Relaxed crystal structures

LiSb3O4I2 (Amm2), relaxed in r2SCAN+rVV10:
{"group": "Amm2", "cell": {"a": 5.407, "b": 5.425, "c": 12.961}, "sites": [["Li", "2a", 0, 0, 0], ["Sb", "2a", 0, 0, 0.36], ["Sb", "2b", 0.5, 0, 0.5254], ["Sb", "2b", 0.5, 0, 0.8615], ["O", "8f", 0.2565, 0.2424, 0.4416], ["I", "2a", 0, 0, 0.6985], ["I", "2b", 0.5, 0, 0.1876]]}
